Relaxed surfaces of Mn2C (Pnnm)

Miller indices refer to the conventional cell with roughly a = 4.8 Å, b = 4.3 Å, c = 2.8 Å. A slab's termination, or an adsorbate's site, needn't be the most stable one. Unless it was free, the lattice is the bulk crystal's, which may come from another functional.

A (110) slab (6 C and 12 Mn atoms, net moment 30.2 μB), relaxed in RPBE:
18
Lattice="2.9206 0 0 0 6.5731 0 0 0 23.4853" pbc="T T F"
Mn 1.46 6.481 7.134
Mn 0 1.966 8.445
C 1.46 3.27 8.378
C 0 6.541 8.462
Mn 0 4.541 8.596
Mn 1.46 0.029 9.771
Mn 1.46 3.124 10.418
C 0 3.205 11.743
Mn 0 5.174 11.655
C 1.46 6.491 11.743
Mn 0 1.236 11.83
Mn 1.46 3.285 13.067
Mn 1.46 6.38 13.714
Mn 0 1.868 14.89
Mn 0 4.443 15.04
C 0 6.441 15.023
C 1.46 3.139 15.108
Mn 1.46 6.501 16.352

A (110) slab with H added as an adsorbate (18 C, 1 H and 36 Mn atoms, net moment 89.9 μB), relaxed in RPBE with the first 30 atoms held:
55
Lattice="2.9206 6.5731 0 -8.7617 0 0 0 0 23.4853" pbc="T T F"
Mn -4.381 6.481 5.884
Mn -1.46 6.481 5.884
Mn 1.46 6.481 5.884
C -7.301 3.27 7.128
C -4.381 3.27 7.128
C -1.46 3.27 7.128
Mn -5.841 1.966 7.195
Mn -2.921 1.966 7.195
Mn 0 1.966 7.195
C -5.841 6.541 7.212
C -2.921 6.541 7.212
C 0 6.541 7.212
Mn -5.841 4.541 7.346
Mn -2.921 4.541 7.346
Mn 0 4.541 7.346
Mn -7.301 0.029 8.521
Mn -4.381 0.029 8.521
Mn -1.46 0.029 8.521
Mn -7.301 3.124 9.168
Mn -4.381 3.124 9.168
Mn -1.46 3.124 9.168
Mn -5.841 5.174 10.405
Mn -2.921 5.174 10.405
Mn 0 5.174 10.405
C -5.841 3.205 10.493
C -2.921 3.205 10.493
C 0 3.205 10.493
C -4.381 6.491 10.493
C -1.46 6.491 10.493
C 1.46 6.491 10.493
Mn -5.839 1.235 10.581
Mn -2.922 1.234 10.582
Mn -0.001 1.234 10.583
Mn -4.377 3.277 11.812
Mn -1.463 3.293 11.811
Mn 1.46 3.289 11.807
Mn -4.345 6.38 12.462
Mn -1.46 6.385 12.482
Mn 1.426 6.377 12.462
Mn -5.84 1.865 13.644
Mn -2.921 1.863 13.637
Mn 0.001 1.872 13.579
Mn -5.839 4.441 13.729
C -5.841 6.442 13.667
C -7.301 3.141 13.843
C -4.379 3.14 13.85
Mn -2.916 4.442 13.789
Mn -0.006 4.44 13.791
C -2.941 6.44 13.835
C 0.021 6.44 13.834
C -1.461 3.132 13.851
Mn -4.489 6.501 15.11
Mn -1.459 6.489 15.113
Mn 1.569 6.51 15.11
H -5.841 6.539 16.286

A (110) slab (18 C and 36 Mn atoms, net moment 90.2 μB), relaxed in RPBE with the first 30 atoms held:
54
Lattice="2.9206 6.5731 0 -8.7617 0 0 0 0 23.4853" pbc="T T F"
Mn -4.381 6.481 5.884
Mn -1.46 6.481 5.884
Mn 1.46 6.481 5.884
C -7.301 3.27 7.128
C -4.381 3.27 7.128
C -1.46 3.27 7.128
Mn -5.841 1.966 7.195
Mn -2.921 1.966 7.195
Mn 0 1.966 7.195
C -5.841 6.541 7.212
C -2.921 6.541 7.212
C 0 6.541 7.212
Mn -5.841 4.541 7.346
Mn -2.921 4.541 7.346
Mn 0 4.541 7.346
Mn -7.301 0.029 8.521
Mn -4.381 0.029 8.521
Mn -1.46 0.029 8.521
Mn -7.301 3.124 9.168
Mn -4.381 3.124 9.168
Mn -1.46 3.124 9.168
Mn -5.841 5.174 10.405
Mn -2.921 5.174 10.405
Mn 0 5.174 10.405
C -5.841 3.205 10.493
C -2.921 3.205 10.493
C 0 3.205 10.493
C -4.381 6.491 10.493
C -1.46 6.491 10.493
C 1.46 6.491 10.493
Mn -5.841 1.235 10.581
Mn -2.921 1.235 10.58
Mn 0 1.235 10.58
Mn -4.381 3.286 11.814
Mn -1.46 3.285 11.815
Mn 1.46 3.285 11.815
Mn -4.381 6.378 12.464
Mn -1.459 6.378 12.464
Mn 1.462 6.378 12.464
Mn -5.84 1.866 13.634
Mn -2.921 1.865 13.633
Mn 0.001 1.866 13.634
Mn -5.841 4.441 13.788
Mn -2.919 4.441 13.788
Mn 0 4.44 13.789
C -5.84 6.439 13.775
C -2.92 6.439 13.77
C 0.001 6.438 13.77
C -7.301 3.136 13.854
C -4.38 3.137 13.854
C -1.46 3.136 13.854
Mn -4.379 6.496 15.1
Mn -1.459 6.499 15.099
Mn 1.46 6.499 15.1
